Relaxed crystal structures

Sb2Te3 (R-3m), relaxed in PBE:
{"group": "R-3m", "cell": {"a": 4.333, "c": 31.764}, "sites": [["Sb", "6c", 0, 0, 0.3961], ["Te", "3a", 0, 0, 0], ["Te", "6c", 0, 0, 0.2171]]}

GeTe (R3m), relaxed in PBE:
{"group": "R3m", "cell": {"a": 4.226, "c": 10.924}, "sites": [["Ge", "3a", 0, 0, 0], ["Te", "3a", 0, 0, 0.4683]]}

Ag2Te (P21/c), relaxed in PBE:
{"group": "P2_1/c", "cell": {"a": 4.876, "b": 8.03, "c": 9.622, "beta": 123.88}, "sites": [["Ag", "4e", 0.3008, 0.0731, 0.3224], ["Ag", "4e", 0.9212, 0.3222, 0.4645], ["Te", "4e", 0.6117, 0.2239, 0.1332]]}

Ge3Te2Se (P3m1), relaxed in PBE:
{"group": "P3m1", "cell": {"a": 4.146, "c": 10.724}, "sites": [["Ge", "1a", 0, 0, 0], ["Te", "1b", "1/3", "2/3", 0.1421], ["Ge", "1c", "2/3", "1/3", 0.3466], ["Te", "1a", 0, 0, 0.4881], ["Ge", "1b", "1/3", "2/3", 0.6919], ["Se", "1c", "2/3", "1/3", 0.8102]]}

Ge3Te2S (P3m1), relaxed in PBE:
{"group": "P3m1", "cell": {"a": 4.096, "c": 10.588}, "sites": [["Ge", "1a", 0, 0, 0], ["Te", "1b", "1/3", "2/3", 0.1464], ["Ge", "1c", "2/3", "1/3", 0.3557], ["Te", "1a", 0, 0, 0.5013], ["Ge", "1b", "1/3", "2/3", 0.7092], ["S", "1c", "2/3", "1/3", 0.8156]]}

Ag2GeTe2 (P-3m1), relaxed in PBE:
{"group": "P-3m1", "cell": {"a": 4.477, "c": 7.436}, "sites": [["Ag", "2d", "1/3", "2/3", 0.3987], ["Ge", "1a", 0, 0, 0], ["Te", "2d", "1/3", "2/3", 0.7857]]}

Ag4GeTe3 (R-3m), relaxed in PBE:
{"group": "R-3m", "cell": {"a": 4.535, "c": 34.561}, "sites": [["Ge", "3a", 0, 0, 0], ["Te", "3b", 0, 0, 0.5], ["Te", "6c", 0, 0, 0.2877], ["Ag", "6c", 0, 0, 0.2049], ["Ag", "6c", 0, 0, 0.4164]]}

Ag2Te (P212121), relaxed in PBE:
{"group": "P2_12_12_1", "cell": {"a": 4.958, "b": 8.037, "c": 7.91}, "sites": [["Ag", "4a", -0.1015, 0.3394, 0.4476], ["Ag", "4a", 0.7588, 0.02, 0.2904], ["Te", "4a", 0.258, 0.1667, 0.2109]]}

Ag4GeTe3 (P63/mmc), relaxed in PBE:
{"group": "P6_3/mmc", "cell": {"a": 4.537, "c": 23.172}, "sites": [["Ge", "2a", 0, 0, 0], ["Te", "2d", "1/3", "2/3", 0.75], ["Te", "4f", "1/3", "2/3", 0.0676], ["Ag", "4f", "1/3", "2/3", 0.1891], ["Ag", "4f", "1/3", "2/3", 0.6248]]}
